Relaxed crystal structures

Ag2Mg2SiO5 (I4/mcm), relaxed in r2SCAN:
{"group": "I4/mcm", "cell": {"a": 5.705, "c": 14.376}, "sites": [["Ag", "8h", 0.1626, 0.6626, 0], ["Mg", "8f", 0, 0, 0.1461], ["Si", "4b", 0, 0.5, 0.25], ["O", "4c", 0, 0, 0], ["O", "16l", 0.1601, 0.6601, 0.1762]]}

Ag2Mg2SiO5 (P21/m), relaxed in r2SCAN:
{"group": "P2_1/m", "cell": {"a": 4.755, "b": 6.099, "c": 9.119, "beta": 97.96}, "sites": [["Mg", "2a", 0, 0, 0], ["Mg", "2e", 0.5454, 0.75, 0.2231], ["Si", "2e", 0.4413, 0.25, 0.1139], ["O", "2e", 0.7803, 0.25, 0.1057], ["O", "2e", 0.7546, 0.75, 0.0538], ["O", "4f", 0.3296, 0.0239, 0.1816], ["O", "2e", 0.7484, 0.75, 0.4232], ["Ag", "2e", -0.0379, 0.25, 0.3615], ["Ag", "2d", 0.5, 0, 0.5]]}

Ag2Mg2SiO5 (Ama2), relaxed in r2SCAN:
{"group": "Ama2", "cell": {"a": 6.031, "b": 69.783, "c": 4.763}, "sites": [["Mg", "8c", 0.0015, 0.1409, -0.0016], ["Mg", "4b", 0.75, 0.1112, 0.4829], ["Si", "4b", 0.25, 0.1269, 0.4138], ["O", "4b", 0.25, 0.1279, 0.7547], ["O", "4b", 0.75, 0.1336, 0.7309], ["O", "8c", 0.0245, 0.1176, 0.2829], ["Mg", "4b", 0.25, 0.1732, 0.5067], ["Si", "4b", 0.75, 0.155, 0.5755], ["O", "4b", 0.75, 0.1543, 0.2363], ["O", "4b", 0.25, 0.1486, 0.2687], ["O", "8c", 0.9669, 0.1648, 0.7226], ["Mg", "4b", 0.75, 0.1813, 0.0114], ["Si", "4b", 0.25, 0.2, 0.0739], ["O", "4b", 0.25, 0.2004, 0.7343], ["O", "4b", 0.75, 0.2058, 0.7769], ["O", "8c", 0.4659, 0.19, 0.2226], ["Mg", "8c", 0.0002, 0.2137, 0.5], ["Mg", "4b", 0.25, 0.2461, 0.9898], ["Si", "4b", 0.75, 0.2273, 0.9253], ["O", "4b", 0.75, 0.2269, 0.2651], ["O", "4b", 0.25, 0.2215, 0.2227], ["O", "8c", 0.5339, 0.2374, 0.777], ["Ag", "4b", 0.25, 0.0963, 0.8783], ["O", "4b", 0.75, 0.0859, 0.6521], ["O", "4b", 0.25, 0.0692, 0.0968], ["Ag", "8c", 0.0038, 0.0734, 0.3995], ["Ag", "4b", 0.75, 0.0599, 0.8829], ["Ag", "4b", 0.25, 0.0453, 0.8398], ["O", "4b", 0.75, 0.0317, 0.0318], ["O", "4b", 0.25, 0.0203, 0.6009], ["Ag", "8c", -0.0016, 0.0257, 0.3179], ["Ag", "4b", 0.75, 0.006, 0.807]]}

Ag2Mg2SiO5 (C2), relaxed in r2SCAN:
{"group": "I2", "cell": {"a": 7.842, "b": 4.69, "c": 7.079, "beta": 102.84}, "sites": [["Si", "2a", 0, 0, 0], ["Mg", "4c", 0.3942, 0.0023, 0.2022], ["Ag", "4c", 0.8133, -0.0019, 0.3845], ["O", "4c", 0.1624, 0.2016, 0.1142], ["O", "4c", 0.9443, 0.7893, 0.1583], ["O", "2b", 0, 0.3707, 0.5]]}

Ag2Mg2SiO5 (P21/m), relaxed in r2SCAN:
{"group": "P2_1/m", "cell": {"a": 4.829, "b": 6.202, "c": 9.625, "beta": 104.78}, "sites": [["Mg", "2a", 0, 0, 0], ["Mg", "2e", 0.5606, 0.75, 0.2098], ["Si", "2e", 0.472, 0.25, 0.098], ["O", "2e", 0.7859, 0.25, 0.0702], ["O", "2e", 0.7747, 0.75, 0.06], ["O", "4f", 0.3851, 0.0369, 0.1775], ["O", "2e", 0.7363, 0.75, 0.4141], ["Ag", "2e", 0.4555, 0.25, 0.3989], ["Ag", "2c", 0, 0, 0.5]]}

Ag2Mg2SiO5 (Ama2), relaxed in r2SCAN:
{"group": "Ama2", "cell": {"a": 6.051, "b": 70.591, "c": 4.774}, "sites": [["Mg", "8c", 0.0051, 0.1424, -0.0047], ["Mg", "4b", 0.75, 0.113, 0.4623], ["Si", "4b", 0.25, 0.1297, 0.4275], ["O", "4b", 0.25, 0.1311, 0.7608], ["O", "4b", 0.75, 0.1346, 0.7285], ["O", "8c", 0.0317, 0.1194, 0.2905], ["Mg", "4b", 0.25, 0.1744, 0.5102], ["Si", "4b", 0.75, 0.156, 0.5754], ["O", "4b", 0.75, 0.1551, 0.2364], ["O", "4b", 0.25, 0.1506, 0.2688], ["O", "8c", 0.9648, 0.166, 0.7219], ["Mg", "4b", 0.75, 0.1822, 0.0104], ["Si", "4b", 0.25, 0.2007, 0.0746], ["O", "4b", 0.25, 0.2011, 0.7353], ["O", "4b", 0.75, 0.2064, 0.7765], ["O", "8c", 0.4658, 0.1908, 0.2225], ["Mg", "8c", 0, 0.2141, 0.5], ["Mg", "4b", 0.25, 0.2461, 0.9895], ["Si", "4b", 0.75, 0.2276, 0.9253], ["O", "4b", 0.75, 0.2272, 0.2646], ["O", "4b", 0.25, 0.2219, 0.2235], ["O", "8c", 0.5344, 0.2375, 0.7774], ["Ag", "4b", 0.25, 0.0918, 0.2011], ["O", "4b", 0.75, 0.0855, 0.4782], ["O", "4b", 0.25, 0.0648, 0.9836], ["Ag", "8c", 0.0007, 0.0736, 0.7188], ["Ag", "4b", 0.75, 0.06, 0.2355], ["Ag", "4b", 0.25, 0.0432, 0.2792], ["O", "4b", 0.75, 0.0321, 0.0892], ["O", "4b", 0.25, 0.019, 0.5312], ["Ag", "8c", -0.0027, 0.0249, 0.8083], ["Ag", "4b", 0.75, 0.0068, 0.3195]]}

Ag2Mg2SiO5 (Cc), relaxed in r2SCAN:
{"group": "Cc", "cell": {"a": 4.776, "b": 70.55, "c": 6.056, "beta": 89.97}, "sites": [["Mg", "4a", 0.9953, 0.1426, 0.005], ["Mg", "4a", 0.9972, 0.1423, 0.4947], ["Mg", "4a", 0.4648, 0.1129, 0.7459], ["Si", "4a", 0.4283, 0.1296, 0.2526], ["O", "4a", 0.7616, 0.1311, 0.2491], ["O", "4a", 0.7298, 0.1346, 0.7508], ["O", "4a", 0.2937, 0.1192, 0.0319], ["O", "4a", 0.2895, 0.1198, 0.4701], ["Mg", "4a", 0.5111, 0.1744, 0.2488], ["Si", "4a", 0.5763, 0.156, 0.7493], ["O", "4a", 0.2374, 0.1551, 0.7499], ["O", "4a", 0.2699, 0.1505, 0.2467], ["O", "4a", 0.7229, 0.166, 0.9634], ["O", "4a", 0.7226, 0.1659, 0.534], ["Mg", "4a", 0.0115, 0.1822, 0.749], ["Si", "4a", 0.0756, 0.2007, 0.2491], ["O", "4a", 0.7364, 0.2011, 0.2491], ["O", "4a", 0.7774, 0.2064, 0.7489], ["O", "4a", 0.2233, 0.1907, 0.4646], ["O", "4a", 0.2234, 0.1908, 0.0332], ["Mg", "4a", 0.5009, 0.2141, -0.001], ["Mg", "4a", 0.5009, 0.2141, 0.4991], ["Mg", "4a", 0.9903, 0.2461, 0.249], ["Si", "4a", 0.9262, 0.2276, 0.749], ["O", "4a", 0.2654, 0.2272, 0.749], ["O", "4a", 0.2245, 0.2219, 0.2492], ["O", "4a", 0.7784, 0.2375, 0.5336], ["O", "4a", 0.7784, 0.2375, 0.9646], ["Ag", "4a", 0.1797, 0.0919, 0.1857], ["O", "4a", 0.4765, 0.0854, 0.7487], ["O", "4a", 0.9883, 0.0652, 0.2536], ["Ag", "4a", 0.7105, 0.0725, 1.0005], ["Ag", "4a", 0.7224, 0.0739, 0.5007], ["Ag", "4a", 0.2333, 0.06, 0.7456], ["Ag", "4a", 0.2836, 0.0435, 0.2504], ["O", "4a", 0.0927, 0.0319, 0.7481], ["O", "4a", 0.5338, 0.0192, 0.2482], ["Ag", "4a", 0.8112, 0.0251, 0.9959], ["Ag", "4a", 0.8119, 0.0248, 0.5008], ["Ag", "4a", 0.3227, 0.0066, 0.7485]]}

Ag2Mg2SiO5 (Ibam), relaxed in r2SCAN:
{"group": "Ibam", "cell": {"a": 7.645, "b": 22.389, "c": 6.123}, "sites": [["Ag", "8g", 0, 0.0626, 0.25], ["Ag", "8j", 0.1815, 0.4781, 0], ["Mg", "8g", 0, 0.2263, 0.25], ["Mg", "8j", 0.1851, 0.6374, 0], ["Si", "8j", 0.1761, 0.3307, 0], ["O", "8j", 0.0216, 0.2785, 0], ["O", "8j", 0.0621, 0.3913, 0], ["O", "8j", 0.1902, 0.0621, 0], ["O", "16k", 0.2096, 0.177, 0.2764]]}
